Relaxed structures: Cd(0001) on ZnWO4(010) (wolframite structure)

The metal film is strained to fit the substrate, and the learned potential PET-MAD placed it. DFT then relaxed the substrate's upper half and the film's two nearest planes, with the rest of the film rigid.

The substrate's slab alone (32 O, 8 W and 8 Zn atoms), relaxed in r2SCAN+rVV10:
48
Lattice="-4.9013 0 0 0.0761 -9.3138 0 0 0 32.5161" pbc="T T F"
O -2.04 -8.113 5.503
O -0.279 -5.847 5.5
O -2.078 -3.456 5.503
O -0.317 -1.19 5.5
Zn -3.591 -9.308 6.032
Zn -3.629 -4.651 6.032
W -1.161 -6.977 6.558
W -1.199 -2.32 6.558
O -4.554 -8.014 7.081
O -2.671 -5.949 7.081
O -4.592 -3.357 7.081
O -2.709 -1.292 7.081
O -2.083 -7.998 8.256
O -0.248 -5.97 8.253
O -2.121 -3.341 8.256
O -0.286 -1.313 8.253
W -3.616 -6.988 8.725
W -3.654 -2.331 8.725
Zn -1.187 -4.659 9.477
Zn -1.225 -0.002 9.477
O -4.36 -8.18 9.826
O -2.878 -5.79 9.826
O -4.398 -3.523 9.826
O -2.916 -1.134 9.826
O -1.909 -8.18 11.219
O -0.427 -5.79 11.219
O -1.947 -3.523 11.219
O -0.465 -1.134 11.219
Zn -3.637 -4.657 11.568
Zn -3.675 -0.001 11.568
W -1.168 -6.985 12.32
W -1.206 -2.328 12.32
O -4.536 -8.001 12.79
O -2.701 -5.973 12.789
O -4.574 -3.344 12.79
O -2.739 -1.316 12.789
O -2.111 -8.02 13.963
O -0.228 -5.957 13.963
O -2.149 -3.364 13.963
O -0.266 -1.3 13.963
W -3.621 -6.99 14.486
W -3.659 -2.333 14.486
Zn -1.19 -4.661 15.011
Zn -1.228 -0.004 15.011
O -4.501 -8.122 15.541
O -2.74 -5.856 15.54
O -4.539 -3.465 15.541
O -2.778 -1.2 15.54

The strained film alone (24 Cd atoms), relaxed in r2SCAN+rVV10:
24
Lattice="-4.9013 0 0 0.0761 -9.3138 0 0 0 32.5161" pbc="T T F"
Cd -2.545 -8.153 17.927
Cd -0.107 -6.6 17.927
Cd -2.571 -5.048 17.927
Cd -0.133 -3.496 17.927
Cd -2.596 -1.943 17.927
Cd -0.158 -0.391 17.927
Cd -0.895 -8.138 20.698
Cd -3.359 -6.585 20.698
Cd -0.921 -5.033 20.698
Cd -3.384 -3.481 20.698
Cd -0.946 -1.928 20.698
Cd -3.409 -0.376 20.698
Cd -2.53 -8.148 23.361
Cd -0.092 -6.595 23.361
Cd -2.556 -5.043 23.361
Cd -0.118 -3.491 23.361
Cd -2.581 -1.938 23.361
Cd -0.143 -0.386 23.361
Cd -0.897 -8.148 26.147
Cd -3.36 -6.595 26.147
Cd -0.922 -5.043 26.147
Cd -3.385 -3.491 26.147
Cd -0.947 -1.938 26.147
Cd -3.411 -0.386 26.147
